Relaxed crystal structures

TaNiPt (Pmmn), relaxed in r2SCAN:
{"group": "Pmmn", "origin": 2, "cell": {"a": 2.87, "b": 3.668, "c": 8.245}, "sites": [["Ni", "2a", 0.25, 0.25, 0.0706], ["Ta", "2a", 0.25, 0.25, 0.7687], ["Pt", "2a", 0.25, 0.25, 0.3997]]}

TaNiPt (Ama2), relaxed in r2SCAN:
{"group": "Ama2", "cell": {"a": 4.608, "b": 4.641, "c": 8.179}, "sites": [["Ta", "4b", 0.25, 0.2355, 0], ["Ni", "4b", 0.25, 0.2238, 0.3434], ["Pt", "4b", 0.25, 0.2239, 0.6713]]}

Ta4Ni2Pt3 (Immm), relaxed in r2SCAN:
{"group": "Immm", "cell": {"a": 2.767, "b": 3.983, "c": 24.721}, "sites": [["Pt", "2a", 0, 0, 0], ["Ta", "4i", 0, 0, 0.443], ["Pt", "4i", 0, 0, 0.116], ["Ta", "4i", 0, 0, 0.3244], ["Ni", "4i", 0, 0, 0.2252]]}

Ta4Ni2Pt3 (Cmmm), relaxed in r2SCAN:
{"group": "Cmmm", "cell": {"a": 4.048, "b": 24.08, "c": 2.774}, "sites": [["Ta", "4i", 0, 0.0594, 0], ["Ta", "4i", 0, 0.1833, 0], ["Ni", "4j", 0, 0.2769, 0.5], ["Pt", "2c", 0.5, 0, 0.5], ["Pt", "4j", 0, 0.383, 0.5]]}

Sc2Ta2Ni2Pt3 (I4/mmm), relaxed in r2SCAN:
{"group": "I4/mmm", "cell": {"a": 3.221, "c": 27.85}, "sites": [["Pt", "2a", 0, 0, 0], ["Sc", "4e", 0, 0, 0.4395], ["Pt", "4e", 0, 0, 0.1282], ["Ta", "4e", 0, 0, 0.3178], ["Ni", "4e", 0, 0, 0.228]]}

V4Ni2Pt3 (Immm), relaxed in r2SCAN:
{"group": "Immm", "cell": {"a": 2.662, "b": 3.775, "c": 23.852}, "sites": [["Pt", "2a", 0, 0, 0], ["V", "4i", 0, 0, 0.4427], ["Pt", "4i", 0, 0, 0.1163], ["V", "4i", 0, 0, 0.3248], ["Ni", "4i", 0, 0, 0.2261]]}

Ti4Ni2Pt3 (Cmmm), relaxed in r2SCAN:
{"group": "Cmmm", "cell": {"a": 3.785, "b": 24.258, "c": 2.825}, "sites": [["Ti", "4i", 0, 0.061, 0], ["Ti", "4i", 0, 0.1875, 0], ["Ni", "4j", 0, 0.2793, 0.5], ["Pt", "2c", 0.5, 0, 0.5], ["Pt", "4j", 0, 0.3832, 0.5]]}

Ta2Nb2Ni2Pt3 (Cmmm), relaxed in r2SCAN:
{"group": "Cmmm", "cell": {"a": 4.058, "b": 24.037, "c": 2.775}, "sites": [["Nb", "4i", 0, 0.0586, 0], ["Ta", "4i", 0, 0.1827, 0], ["Ni", "4j", 0, 0.2765, 0.5], ["Pt", "2c", 0.5, 0, 0.5], ["Pt", "4j", 0, 0.3823, 0.5]]}

Ta4Ni2Pt3 (Imm2), relaxed in r2SCAN:
{"group": "Imm2", "cell": {"a": 2.778, "b": 3.936, "c": 24.971}, "sites": [["Ta", "2a", 0, 0, 0], ["Ni", "2a", 0, 0, 0.5504], ["Pt", "2a", 0, 0, 0.1044], ["Ta", "2a", 0, 0, 0.6589], ["Pt", "2a", 0, 0, 0.2203], ["Ta", "2a", 0, 0, 0.7766], ["Ni", "2a", 0, 0, 0.3302], ["Ta", "2a", 0, 0, 0.8828], ["Pt", "2a", 0, 0, 0.4411]]}

Ta4Ni2Pt3 (I4/mmm), relaxed in r2SCAN:
{"group": "I4/mmm", "cell": {"a": 3.276, "c": 26.036}, "sites": [["Pt", "2a", 0, 0, 0], ["Ta", "4e", 0, 0, 0.4392], ["Ni", "4e", 0, 0, 0.1051], ["Pt", "4e", 0, 0, 0.3378], ["Ta", "4e", 0, 0, 0.215]]}
